Relaxed structures from a DFT study of Ni on Si's site at the Si core of the basal 90° Shockley partial in SiC (P63mc)

They can include metastable forms and reference structures, such as a clean host or a free molecule. Learned potentials proposed many of the starting structures, and made any amorphous part.

The defect in the dipole's cell (C448NiSi447, charge +1, net moment 1 μB), relaxed in r2SCAN:
896
Lattice="19.5527 -20.1928 -1.5565 17.7566 20.1928 1.5522 0 0 12.3107" pbc="T T T"
Si 8.974 -2.386 -0.185
C 8.889 -5.504 -0.064
C 17.571 -17.965 -0.016
Si 19.366 -17.342 -0.01
C 19.451 -15.449 -0.012
Si 15.937 -14.793 -0.013
Si 21.242 -14.824 -0.012
C 15.968 -12.904 -0.012
C 21.282 -12.922 -0.013
Si 14.205 -12.273 -0.013
Si 19.511 -12.288 -0.012
Si 24.852 -12.312 -0.019
C 14.204 -10.401 -0.014
C 19.52 -10.396 -0.011
C 24.865 -10.399 -0.014
Si 12.429 -9.789 -0.016
Si 17.742 -9.765 -0.012
Si 23.084 -9.757 -0.011
Si 28.432 -9.763 -0.015
C 12.412 -7.916 -0.02
C 17.721 -7.872 -0.01
C 23.077 -7.845 -0.008
C 28.44 -7.831 -0.008
Si 8.883 -7.352 -0.036
Si 14.171 -7.281 -0.012
Si 19.49 -7.242 -0.008
Si 24.858 -7.202 -0.007
Si 30.231 -7.205 -0.014
C 14.131 -5.405 -0.008
C 19.438 -5.351 -0.005
C 24.832 -5.285 -0.002
C 30.253 -5.28 -0.016
Si 10.644 -4.886 -0.019
Si 5.407 -4.812 -0.022
Si 15.875 -4.748 -0.005
Si 21.202 -4.709 -0.006
Si 32.075 -4.687 -0.01
Si 26.622 -4.622 0.023
C 10.653 -3.055 -0.008
C 5.488 -2.926 -0.019
C 15.776 -2.857 0.003
C 21.093 -2.812 -0.006
C 32.148 -2.778 -0.014
Si 13.99 -2.254 0.005
Si 3.788 -2.238 0.01
Si 19.27 -2.2 -0.001
Si 24.671 -2.133 0.014
Si 30.359 -2.109 -0.026
C 13.789 -0.366 0.029
C 19.071 -0.314 0.003
C 24.369 -0.253 -0.018
C 35.999 -0.303 -0.006
C 26.572 -2.674 0.065
C 4.051 -0.346 0.071
Si 5.931 0.243 0.122
Si 11.993 0.229 0.072
Ni 27.225 0.419 0.28
Si 9.407 0.204 1.202
C 8.071 -3.027 1.362
C 8.969 2.095 1.413
C 20.227 -17.98 1.531
C 22.117 -15.466 1.528
C 16.803 -15.432 1.525
Si 23.919 -14.852 1.521
Si 18.583 -14.807 1.526
C 13.326 -12.88 1.526
C 18.622 -12.912 1.526
C 23.952 -12.94 1.521
Si 16.856 -12.279 1.525
Si 22.178 -12.296 1.525
C 11.549 -10.41 1.524
C 16.859 -10.397 1.526
C 22.19 -10.395 1.527
C 27.539 -10.409 1.523
Si 9.772 -9.806 1.521
Si 15.084 -9.775 1.525
Si 20.408 -9.763 1.528
Si 25.76 -9.757 1.526
C 9.765 -7.942 1.51
C 15.063 -7.892 1.525
C 20.392 -7.862 1.53
C 25.761 -7.833 1.531
Si 11.529 -7.323 1.525
Si 16.824 -7.256 1.529
Si 22.167 -7.228 1.531
Si 27.546 -7.19 1.534
C 6.256 -5.456 1.515
C 11.509 -5.463 1.529
C 16.774 -5.371 1.533
C 22.121 -5.331 1.534
C 27.55 -5.264 1.545
Si 8.029 -4.876 1.456
Si 13.242 -4.786 1.53
Si 18.528 -4.727 1.534
Si 23.893 -4.681 1.535
Si 29.369 -4.644 1.534
C 2.885 -2.871 1.541
C 13.169 -2.896 1.543
C 18.417 -2.833 1.538
C 23.787 -2.782 1.536
C 29.419 -2.727 1.533
Si 6.371 -2.358 1.526
Si 11.397 -2.31 1.527
Si 16.613 -2.217 1.544
Si 21.948 -2.181 1.536
Si 33.107 -2.172 1.528
C 1.339 -0.317 1.55
C 21.725 -0.295 1.532
C 33.342 -0.279 1.503
Si 19.909 0.329 1.541
Si 35.152 0.338 1.525
Si 29.842 0.431 1.521
Si 25.134 0.521 1.478
C 19.738 2.219 1.544
Si 5.181 2.796 1.544
Si 10.754 2.757 1.516
Si 16.158 2.822 1.547
Si 21.478 2.867 1.543
Si 31.849 2.9 1.542
C 5.247 4.697 1.535
C 10.689 4.66 1.531
C 16.071 4.712 1.543
C 21.402 4.748 1.545
C 31.916 4.782 1.54
Si 7.056 5.306 1.509
Si 12.471 5.315 1.54
Si 17.84 5.356 1.543
Si 23.152 5.401 1.549
Si 28.426 5.453 1.544
C 7.077 7.229 1.527
C 12.444 7.227 1.541
C 17.799 7.25 1.543
C 23.122 7.278 1.545
C 28.426 7.317 1.539
Si 10.655 7.853 1.538
Si 16.013 7.87 1.543
Si 21.343 7.887 1.543
Si 26.653 7.915 1.543
C 10.657 9.773 1.542
C 16.007 9.765 1.544
C 21.33 9.764 1.542
C 26.644 9.775 1.536
Si 14.229 10.403 1.544
Si 19.558 10.396 1.543
Si 24.868 10.383 1.538
C 14.249 12.311 1.547
C 19.571 12.287 1.544
C 24.866 12.25 1.534
Si 16.039 12.93 1.546
Si 21.347 12.899 1.541
C 16.091 14.826 1.549
C 21.388 14.781 1.542
Si 17.889 15.45 1.549
Si 27.608 -2.08 1.608
C 11.157 -0.421 1.593
C 16.4 -0.331 1.561
Si 3.149 0.302 1.567
Si 14.575 0.285 1.585
C 3.35 2.194 1.55
C 14.387 2.178 1.551
C 24.949 2.345 1.56
C 30.068 2.304 1.553
Si 26.695 2.94 1.594
C 26.675 4.815 1.563
C 17.998 17.347 1.555
Si 16.249 17.995 1.552
C 6.744 -0.523 1.758
C 28.012 -0.2 1.841
C 8.277 -0.527 2.471
Si 8.808 -2.357 2.905
Si 8.882 -7.339 3.044
C 8.878 -5.479 3.019
Si 10.618 -4.83 3.049
C 24.43 -0.248 3.021
C 30.767 -0.234 2.999
Si 32.534 0.367 3.044
Si 7.942 2.718 2.972
C 7.954 4.641 3.026
C 17.569 -17.964 3.062
Si 19.364 -17.34 3.067
C 19.45 -15.448 3.066
Si 15.951 -14.778 3.065
Si 21.24 -14.823 3.065
C 15.977 -12.895 3.066
C 21.281 -12.921 3.064
Si 14.209 -12.273 3.066
Si 19.511 -12.288 3.066
Si 24.854 -12.314 3.058
C 14.207 -10.402 3.065
C 19.519 -10.396 3.067
C 24.866 -10.4 3.064
Si 12.432 -9.792 3.062
Si 17.741 -9.766 3.066
Si 23.083 -9.759 3.066
Si 28.432 -9.762 3.064
C 12.418 -7.925 3.058
C 17.72 -7.873 3.068
C 23.075 -7.847 3.07
C 28.44 -7.829 3.073
Si 14.173 -7.282 3.063
Si 19.489 -7.242 3.07
Si 24.856 -7.205 3.07
Si 30.231 -7.204 3.074
C 14.134 -5.406 3.065
C 19.436 -5.352 3.073
C 24.828 -5.293 3.073
C 30.254 -5.279 3.081
Si 5.408 -4.818 3.064
Si 15.875 -4.746 3.072
Si 21.2 -4.71 3.073
Si 32.08 -4.692 3.073
Si 26.615 -4.629 3.078
C 5.494 -2.94 3.073
C 10.575 -2.936 3.057
C 15.774 -2.853 3.08
C 21.087 -2.815 3.074
C 32.163 -2.793 3.076
C 26.556 -2.696 3.084
Si 3.782 -2.248 3.08
Si 13.981 -2.247 3.087
Si 19.268 -2.2 3.077
Si 24.679 -2.137 3.057
Si 30.391 -2.101 3.069
C 13.704 -0.365 3.142
C 3.969 -0.35 3.11
C 19.062 -0.315 3.074
C 35.993 -0.301 3.072
Si 5.764 0.24 3.146
Si 0.5 0.322 3.092
Si 17.255 0.311 3.087
Si 22.557 0.363 3.058
C 6.067 2.131 3.067
C 11.665 2.12 3.087
C 17.078 2.204 3.083
C 22.367 2.245 3.083
C 32.701 2.258 3.071
Si 2.485 2.83 3.092
Si 13.456 2.782 3.091
Si 18.831 2.844 3.08
Si 24.085 2.921 3.109
Si 34.48 2.872 3.073
Si 29.279 3.01 3.098
C 13.379 4.681 3.081
C 18.745 4.729 3.081
C 24.039 4.789 3.093
C 29.301 4.856 3.082
Si 9.759 5.278 3.065
Si 15.159 5.335 3.083
Si 20.503 5.374 3.082
Si 25.789 5.436 3.097
Si 31.071 5.442 3.081
C 9.758 7.208 3.075
C 15.123 7.239 3.082
C 20.465 7.261 3.081
C 25.773 7.303 3.083
Si 7.978 7.861 3.07
Si 13.333 7.86 3.082
Si 18.684 7.879 3.081
Si 23.997 7.902 3.081
Si 29.311 7.921 3.079
C 13.331 9.768 3.083
C 18.672 9.765 3.081
C 23.985 9.768 3.078
Si 11.552 10.419 3.082
Si 16.898 10.399 3.082
Si 22.212 10.39 3.08
C 11.566 12.346 3.085
C 16.917 12.298 3.084
C 22.217 12.27 3.079
Si 18.699 12.918 3.083
Si 23.99 12.869 3.072
Si 13.364 12.952 3.084
C 18.751 14.808 3.086
C 13.406 14.856 3.085
Si 20.537 15.428 3.084
Si 15.218 15.468 3.087
C 15.318 17.368 3.088
Si 18.908 17.979 3.094
Si 11.823 0.22 3.188
C 27.538 2.38 3.167
Si 27.862 0.575 3.531
Si 8.339 0.213 4.294
C 8.057 -3.006 4.496
Si 29.97 0.547 4.494
C 8.796 2.081 4.503
C 20.225 -17.978 4.606
Si 22.035 -17.359 4.61
C 22.116 -15.465 4.603
C 16.804 -15.433 4.604
Si 23.918 -14.85 4.597
Si 18.584 -14.808 4.606
C 13.323 -12.886 4.605
C 18.622 -12.912 4.605
C 23.952 -12.939 4.597
Si 16.857 -12.279 4.606
Si 22.177 -12.296 4.602
C 11.55 -10.408 4.601
C 16.859 -10.396 4.606
C 22.19 -10.395 4.605
C 27.538 -10.41 4.599
Si 9.773 -9.806 4.596
Si 15.084 -9.772 4.604
Si 20.408 -9.762 4.606
Si 25.76 -9.757 4.604
C 9.765 -7.944 4.582
C 15.062 -7.889 4.604
C 20.392 -7.86 4.608
C 25.759 -7.832 4.609
Si 11.528 -7.321 4.588
Si 16.824 -7.255 4.607
Si 22.168 -7.226 4.609
Si 27.542 -7.184 4.613
C 6.256 -5.462 4.597
C 11.508 -5.457 4.582
C 16.773 -5.37 4.611
C 22.125 -5.326 4.612
C 27.531 -5.247 4.625
Si 8.02 -4.867 4.556
Si 13.249 -4.797 4.604
Si 18.527 -4.726 4.612
Si 23.901 -4.675 4.612
Si 29.334 -4.606 4.61
C 2.887 -2.865 4.621
C 13.184 -2.917 4.615
C 18.417 -2.833 4.616
C 23.808 -2.769 4.609
C 29.327 -2.627 4.607
Si 11.416 -2.364 4.627
Si 6.375 -2.299 4.609
Si 16.615 -2.217 4.619
Si 21.951 -2.177 4.61
Si 33.12 -2.174 4.605
C 1.352 -0.317 4.641
C 16.415 -0.331 4.626
C 21.707 -0.294 4.588
C 33.346 -0.28 4.594
Si 14.601 0.287 4.642
Si 19.899 0.329 4.607
Si 35.151 0.339 4.61
Si 25.112 0.388 4.626
C 3.364 2.188 4.634
C 14.403 2.18 4.624
C 19.727 2.22 4.618
C 24.962 2.284 4.64
C 30.147 2.396 4.621
Si 10.685 2.684 4.6
Si 5.201 2.781 4.628
Si 16.166 2.825 4.622
Si 21.466 2.867 4.62
Si 31.896 2.943 4.616
C 10.656 4.619 4.611
C 5.254 4.687 4.615
C 16.075 4.714 4.62
C 21.398 4.75 4.62
C 26.662 4.841 4.646
C 31.941 4.812 4.617
Si 7.063 5.293 4.588
Si 12.454 5.295 4.617
Si 17.842 5.357 4.62
Si 23.143 5.415 4.622
Si 28.426 5.455 4.628
C 7.08 7.221 4.604
C 12.436 7.216 4.618
C 17.801 7.251 4.62
C 23.118 7.288 4.619
C 28.426 7.319 4.621
Si 10.653 7.854 4.615
Si 16.015 7.871 4.62
Si 21.341 7.891 4.62
Si 26.651 7.917 4.621
C 10.657 9.773 4.618
C 16.007 9.766 4.621
C 21.328 9.766 4.619
C 26.643 9.775 4.612
Si 14.229 10.405 4.62
Si 19.557 10.397 4.62
Si 24.868 10.386 4.615
C 14.249 12.313 4.622
C 19.57 12.287 4.622
C 24.867 12.255 4.611
Si 16.039 12.931 4.623
Si 21.345 12.898 4.619
C 16.092 14.826 4.624
C 21.387 14.779 4.621
Si 17.889 15.451 4.625
C 17.998 17.35 4.631
Si 16.248 17.995 4.628
Si 27.375 -2.07 4.674
C 6.593 -0.403 4.688
Si 3.176 0.298 4.667
Si 26.668 2.987 4.674
C 11.028 -0.534 4.837
C 26.866 -0.241 4.831
C 9.485 -0.554 5.513
Si 8.974 -2.386 5.97
C 17.574 -17.964 6.142
Si 19.368 -17.341 6.146
C 19.452 -15.449 6.145
Si 15.94 -14.792 6.141
Si 21.242 -14.824 6.144
C 15.97 -12.903 6.143
C 21.282 -12.922 6.143
Si 14.207 -12.271 6.141
Si 19.512 -12.288 6.144
Si 24.852 -12.312 6.136
C 14.204 -10.4 6.142
C 19.52 -10.396 6.145
C 24.865 -10.4 6.142
Si 12.429 -9.787 6.14
Si 17.742 -9.765 6.145
Si 23.083 -9.758 6.144
Si 28.433 -9.764 6.139
C 12.412 -7.915 6.136
C 17.721 -7.872 6.146
C 23.075 -7.846 6.148
C 28.441 -7.833 6.146
Si 8.882 -7.352 6.119
Si 14.171 -7.281 6.143
Si 19.489 -7.241 6.147
Si 24.856 -7.203 6.149
Si 30.233 -7.209 6.137
C 8.889 -5.503 6.092
C 14.131 -5.404 6.147
C 30.258 -5.29 6.133
Si 10.644 -4.886 6.136
Si 5.407 -4.812 6.134
Si 32.08 -4.692 6.142
C 10.653 -3.055 6.147
C 5.488 -2.926 6.136
C 32.16 -2.786 6.137
Si 30.378 -2.112 6.123
C 24.237 -0.262 6.126
C 35.995 -0.302 6.149
C 30.667 -0.221 6.074
Si 22.492 0.353 6.144
Si 32.504 0.373 6.119
C 11.693 2.121 6.143
Si 7.953 2.722 6.091
C 7.958 4.644 6.126
Si 9.76 5.282 6.145
Si 7.978 7.861 6.146
C 19.437 -5.35 6.15
C 24.827 -5.289 6.156
Si 15.876 -4.747 6.151
Si 21.201 -4.708 6.151
Si 26.615 -4.628 6.185
C 15.778 -2.856 6.159
C 21.09 -2.81 6.151
C 26.56 -2.694 6.243
Si 13.991 -2.253 6.16
Si 3.787 -2.238 6.166
Si 19.269 -2.198 6.155
Si 24.643 -2.121 6.177
C 13.791 -0.366 6.185
C 4.05 -0.346 6.226
C 19.066 -0.312 6.158
Si 11.994 0.229 6.228
Si 0.491 0.323 6.167
Si 17.248 0.312 6.169
C 6.098 2.14 6.184
C 17.074 2.204 6.164
C 22.348 2.246 6.155
C 32.702 2.257 6.151
C 27.515 2.362 6.216
Si 13.469 2.794 6.154
Si 18.828 2.841 6.161
Si 24.062 2.94 6.155
Si 34.483 2.871 6.155
Si 29.27 2.957 6.167
C 13.385 4.688 6.157
C 18.745 4.728 6.16
C 24.028 4.806 6.156
C 29.294 4.825 6.164
Si 15.162 5.338 6.158
Si 20.502 5.374 6.16
Si 31.065 5.431 6.156
Si 25.778 5.455 6.172
C 9.759 7.21 6.152
C 15.125 7.24 6.159
C 20.465 7.262 6.159
C 25.769 7.316 6.162
Si 13.335 7.859 6.156
Si 18.684 7.879 6.16
Si 23.993 7.907 6.159
Si 29.311 7.926 6.157
C 13.333 9.766 6.158
C 18.672 9.765 6.16
C 23.982 9.772 6.155
Si 11.555 10.414 6.158
Si 16.898 10.399 6.16
Si 22.21 10.392 6.158
C 11.572 12.334 6.161
C 16.917 12.299 6.161
C 22.216 12.27 6.157
Si 13.367 12.949 6.162
Si 18.698 12.919 6.161
Si 23.99 12.867 6.152
C 18.75 14.81 6.163
C 13.412 14.85 6.164
Si 20.537 15.43 6.163
Si 15.221 15.466 6.164
C 15.326 17.366 6.166
Si 18.909 17.98 6.174
Si 5.93 0.243 6.278
Si 27.165 0.55 6.513
Si 9.407 0.204 7.357
C 8.071 -3.027 7.517
Si 8.029 -4.876 7.612
Si 29.943 0.4 7.648
Si 25.076 0.543 7.582
C 8.969 2.095 7.568
C 20.226 -17.98 7.688
C 22.117 -15.467 7.684
C 16.802 -15.432 7.681
Si 23.919 -14.852 7.677
Si 18.583 -14.807 7.682
C 13.325 -12.882 7.68
C 18.621 -12.912 7.682
C 23.952 -12.94 7.677
Si 16.856 -12.28 7.681
Si 22.178 -12.297 7.681
C 11.549 -10.409 7.68
C 16.859 -10.398 7.682
C 22.19 -10.395 7.683
C 27.539 -10.41 7.678
Si 9.772 -9.805 7.677
Si 15.084 -9.775 7.682
Si 20.408 -9.762 7.684
Si 25.76 -9.758 7.681
C 9.764 -7.942 7.665
C 15.063 -7.892 7.681
C 20.391 -7.862 7.686
C 25.761 -7.834 7.686
Si 11.529 -7.323 7.681
Si 16.824 -7.255 7.685
Si 22.167 -7.227 7.687
Si 27.548 -7.194 7.689
C 6.255 -5.456 7.671
C 11.509 -5.463 7.684
C 16.774 -5.37 7.689
C 22.12 -5.33 7.69
C 27.556 -5.272 7.7
Si 13.242 -4.786 7.685
Si 18.528 -4.726 7.69
Si 23.892 -4.678 7.693
Si 29.383 -4.664 7.686
C 2.884 -2.87 7.696
C 13.169 -2.895 7.698
C 18.418 -2.831 7.695
C 23.779 -2.78 7.7
C 29.453 -2.764 7.684
Si 6.371 -2.358 7.681
Si 11.397 -2.31 7.682
Si 16.614 -2.216 7.7
Si 21.942 -2.175 7.696
Si 33.111 -2.177 7.681
Si 27.663 -2.106 7.741
C 11.158 -0.421 7.749
C 1.337 -0.316 7.706
C 16.403 -0.33 7.719
C 21.702 -0.292 7.7
C 33.34 -0.281 7.664
Si 3.148 0.302 7.723
Si 14.577 0.285 7.741
Si 19.901 0.329 7.704
Si 35.154 0.339 7.684
C 3.349 2.194 7.706
C 14.388 2.178 7.707
C 19.729 2.22 7.701
C 30.088 2.289 7.7
C 24.911 2.394 7.704
Si 5.181 2.796 7.699
Si 10.755 2.757 7.671
Si 16.159 2.821 7.704
Si 21.469 2.868 7.698
Si 31.863 2.9 7.69
Si 26.655 3.015 7.729
C 5.247 4.697 7.691
C 10.689 4.66 7.687
C 16.072 4.712 7.699
C 21.399 4.75 7.701
C 31.921 4.782 7.694
C 26.663 4.86 7.717
Si 7.056 5.306 7.664
Si 12.471 5.315 7.695
Si 17.841 5.355 7.699
Si 23.145 5.41 7.703
Si 28.426 5.467 7.696
C 7.077 7.229 7.682
C 12.445 7.227 7.696
C 17.8 7.25 7.699
C 23.119 7.286 7.7
C 28.426 7.327 7.695
Si 10.655 7.853 7.693
Si 16.014 7.87 7.699
Si 21.341 7.89 7.699
Si 26.651 7.921 7.699
C 10.658 9.772 7.696
C 16.007 9.765 7.699
C 21.328 9.766 7.697
C 26.643 9.779 7.691
Si 14.229 10.402 7.699
Si 19.557 10.397 7.698
Si 24.866 10.385 7.694
C 14.249 12.31 7.701
C 19.57 12.288 7.699
C 24.865 12.251 7.689
Si 16.039 12.93 7.701
Si 21.346 12.9 7.697
C 16.092 14.825 7.703
C 21.387 14.781 7.698
Si 17.889 15.45 7.704
C 17.998 17.348 7.71
Si 16.249 17.994 7.706
C 28.19 -0.248 7.812
C 6.744 -0.523 7.914
C 8.277 -0.527 8.626
Si 8.808 -2.357 9.061
Si 7.942 2.718 9.127
C 17.566 -17.964 9.221
Si 19.363 -17.341 9.224
C 19.449 -15.448 9.222
Si 15.947 -14.783 9.22
Si 21.24 -14.823 9.221
C 15.973 -12.899 9.221
C 21.28 -12.921 9.22
Si 14.207 -12.276 9.222
Si 19.51 -12.288 9.221
Si 24.854 -12.314 9.214
C 14.206 -10.404 9.221
C 19.52 -10.396 9.223
C 24.866 -10.4 9.22
Si 12.432 -9.793 9.218
Si 17.741 -9.766 9.222
Si 23.084 -9.758 9.222
Si 28.433 -9.764 9.22
C 12.418 -7.926 9.214
C 17.72 -7.873 9.224
C 23.077 -7.845 9.224
C 28.441 -7.833 9.229
Si 8.882 -7.339 9.2
Si 14.173 -7.282 9.218
Si 19.489 -7.242 9.225
Si 24.858 -7.203 9.225
Si 30.234 -7.211 9.23
C 8.878 -5.479 9.175
C 14.134 -5.406 9.22
C 19.437 -5.351 9.229
C 24.833 -5.289 9.227
C 30.26 -5.292 9.238
Si 5.408 -4.818 9.22
Si 10.618 -4.83 9.205
Si 15.875 -4.746 9.228
Si 21.201 -4.709 9.23
Si 32.085 -4.7 9.228
Si 26.623 -4.628 9.227
C 5.493 -2.94 9.228
C 10.575 -2.936 9.212
C 15.773 -2.852 9.236
C 21.087 -2.814 9.235
C 32.174 -2.799 9.232
C 26.579 -2.687 9.221
Si 3.782 -2.248 9.235
Si 13.981 -2.247 9.242
Si 19.269 -2.2 9.236
Si 24.689 -2.116 9.205
Si 30.402 -2.129 9.223
C 19.067 -0.314 9.242
C 30.77 -0.251 9.18
C 35.99 -0.301 9.233
C 24.422 -0.231 9.179
Si 0.499 0.322 9.249
Si 17.258 0.312 9.249
Si 22.568 0.364 9.216
Si 32.549 0.37 9.215
C 6.067 2.131 9.223
C 11.665 2.12 9.242
C 17.079 2.204 9.242
C 22.359 2.248 9.238
C 32.702 2.257 9.229
Si 2.485 2.83 9.248
Si 13.457 2.782 9.246
Si 18.832 2.843 9.239
Si 24.068 2.942 9.249
Si 34.484 2.873 9.231
Si 29.281 3.006 9.225
C 7.954 4.641 9.181
C 13.38 4.681 9.237
C 18.746 4.729 9.239
C 29.3 4.851 9.23
Si 9.759 5.278 9.221
Si 15.159 5.335 9.239
Si 20.504 5.375 9.239
Si 31.071 5.44 9.231
C 9.758 7.208 9.23
C 15.124 7.239 9.238
C 20.466 7.262 9.238
C 25.77 7.315 9.242
Si 7.978 7.861 9.225
Si 13.334 7.86 9.237
Si 18.684 7.879 9.237
Si 23.993 7.906 9.239
Si 29.311 7.923 9.234
C 13.332 9.767 9.238
C 18.672 9.765 9.237
C 23.983 9.77 9.234
Si 11.553 10.417 9.236
Si 16.898 10.399 9.238
Si 22.21 10.392 9.235
C 11.567 12.343 9.239
C 16.917 12.298 9.239
C 22.216 12.271 9.235
Si 13.365 12.95 9.239
Si 18.698 12.919 9.239
Si 23.989 12.869 9.228
C 18.75 14.809 9.242
C 13.408 14.852 9.24
Si 20.537 15.428 9.24
Si 15.219 15.467 9.242
C 15.321 17.367 9.243
Si 18.906 17.979 9.25
C 13.705 -0.365 9.297
C 3.969 -0.35 9.265
Si 5.764 0.24 9.301
Si 11.823 0.22 9.344
C 27.527 2.395 9.261
C 24.031 4.807 9.252
Si 25.781 5.453 9.253
Si 27.821 0.591 9.434
Si 8.339 0.213 10.449
C 9.766 -7.945 10.738
Si 11.528 -7.321 10.744
C 11.507 -5.457 10.737
Si 8.02 -4.867 10.711
C 8.057 -3.006 10.651
Si 29.979 0.541 10.659
C 8.796 2.081 10.658
Si 7.063 5.293 10.743
C 20.225 -17.979 10.762
Si 22.035 -17.36 10.765
C 22.116 -15.465 10.758
C 16.799 -15.435 10.76
Si 23.918 -14.85 10.752
Si 18.582 -14.809 10.761
C 13.32 -12.892 10.76
C 18.621 -12.913 10.76
C 23.952 -12.939 10.752
Si 16.855 -12.28 10.761
Si 22.178 -12.296 10.758
C 11.549 -10.411 10.757
C 16.859 -10.397 10.761
C 22.191 -10.395 10.76
C 27.538 -10.411 10.755
Si 9.773 -9.807 10.752
Si 15.084 -9.773 10.759
Si 20.409 -9.761 10.761
Si 25.76 -9.757 10.759
C 15.062 -7.89 10.759
C 20.394 -7.86 10.763
C 25.76 -7.831 10.764
Si 16.824 -7.256 10.762
Si 22.17 -7.224 10.764
Si 27.543 -7.185 10.767
C 6.256 -5.462 10.752
C 16.773 -5.37 10.766
C 22.129 -5.325 10.767
C 27.535 -5.247 10.777
Si 13.248 -4.797 10.759
Si 18.527 -4.727 10.768
Si 23.905 -4.671 10.765
Si 29.339 -4.615 10.763
C 2.887 -2.865 10.776
C 13.183 -2.917 10.77
C 18.415 -2.834 10.773
C 23.821 -2.763 10.763
C 29.339 -2.641 10.756
Si 11.416 -2.364 10.782
Si 6.375 -2.299 10.764
Si 16.614 -2.217 10.776
Si 21.962 -2.178 10.767
Si 33.117 -2.175 10.766
Si 27.417 -2.067 10.8
C 6.593 -0.403 10.843
C 1.353 -0.317 10.796
C 16.414 -0.331 10.784
C 21.743 -0.293 10.761
C 33.337 -0.28 10.766
C 26.952 -0.216 10.768
Si 3.176 0.297 10.822
Si 14.6 0.287 10.798
Si 19.915 0.329 10.773
Si 35.15 0.339 10.774
Si 25.182 0.428 10.756
C 3.364 2.188 10.79
C 14.403 2.18 10.78
C 19.734 2.219 10.779
C 24.962 2.299 10.77
C 30.121 2.377 10.763
Si 10.685 2.684 10.755
Si 5.201 2.781 10.783
Si 16.166 2.825 10.779
Si 21.473 2.866 10.777
Si 31.887 2.935 10.768
Si 26.672 2.973 10.804
C 10.656 4.619 10.766
C 5.255 4.687 10.771
C 16.076 4.714 10.777
C 21.4 4.749 10.779
C 26.667 4.834 10.79
C 31.932 4.803 10.77
Si 12.454 5.295 10.772
Si 17.843 5.357 10.777
Si 23.146 5.415 10.784
Si 28.426 5.451 10.778
C 7.08 7.221 10.76
C 12.437 7.216 10.774
C 17.801 7.251 10.776
C 23.118 7.287 10.78
C 28.427 7.316 10.774
Si 10.653 7.853 10.77
Si 16.015 7.871 10.776
Si 21.341 7.89 10.777
Si 26.652 7.916 10.779
C 10.658 9.773 10.774
C 16.007 9.766 10.776
C 21.328 9.766 10.775
C 26.644 9.774 10.77
Si 14.229 10.404 10.776
Si 19.557 10.397 10.776
Si 24.868 10.386 10.771
C 14.249 12.313 10.779
C 19.57 12.287 10.777
C 24.867 12.255 10.766
Si 16.039 12.931 10.779
Si 21.345 12.898 10.775
C 16.091 14.827 10.781
C 21.386 14.779 10.776
Si 17.889 15.451 10.781
C 17.997 17.35 10.788
Si 16.247 17.995 10.785
C 11.027 -0.534 10.992
C 9.484 -0.554 11.668
Si 7.953 2.722 12.246
C 30.599 -0.213 12.25
Si 0.494 0.323 12.322
Si 17.249 0.311 12.325
Si 22.546 0.361 12.307
Si 32.484 0.377 12.29
C 6.098 2.14 12.339
C 11.692 2.121 12.298
C 17.076 2.203 12.32
C 22.372 2.246 12.315
C 27.5 2.336 12.342
C 32.684 2.258 12.309
Si 13.468 2.794 12.31
Si 18.832 2.841 12.318
Si 24.091 2.926 12.307
Si 29.256 2.939 12.32
Si 34.476 2.87 12.312
C 7.958 4.644 12.281
C 13.384 4.688 12.312
C 18.746 4.728 12.316
C 24.04 4.791 12.318
C 29.285 4.814 12.315
Si 9.76 5.282 12.3
Si 15.162 5.338 12.313
Si 20.503 5.373 12.317
Si 25.793 5.434 12.332
Si 31.06 5.423 12.312
C 9.759 7.21 12.308
C 15.125 7.24 12.314
C 20.465 7.261 12.316
C 25.774 7.302 12.319
Si 7.978 7.861 12.302
Si 13.334 7.859 12.312
Si 18.684 7.879 12.316
Si 23.997 7.902 12.317
Si 29.31 7.921 12.312
C 13.333 9.766 12.314
C 18.672 9.765 12.315
C 23.985 9.767 12.311
Si 11.555 10.414 12.315
Si 16.898 10.399 12.316
Si 22.212 10.39 12.313
C 11.572 12.335 12.32
C 16.917 12.299 12.317
C 22.217 12.269 12.312
Si 13.367 12.949 12.32
Si 18.699 12.919 12.317
Si 23.991 12.866 12.307
C 18.75 14.81 12.319
C 13.412 14.851 12.323
Si 20.537 15.43 12.318
Si 15.221 15.467 12.321
C 15.324 17.367 12.325
Si 18.909 17.98 12.33
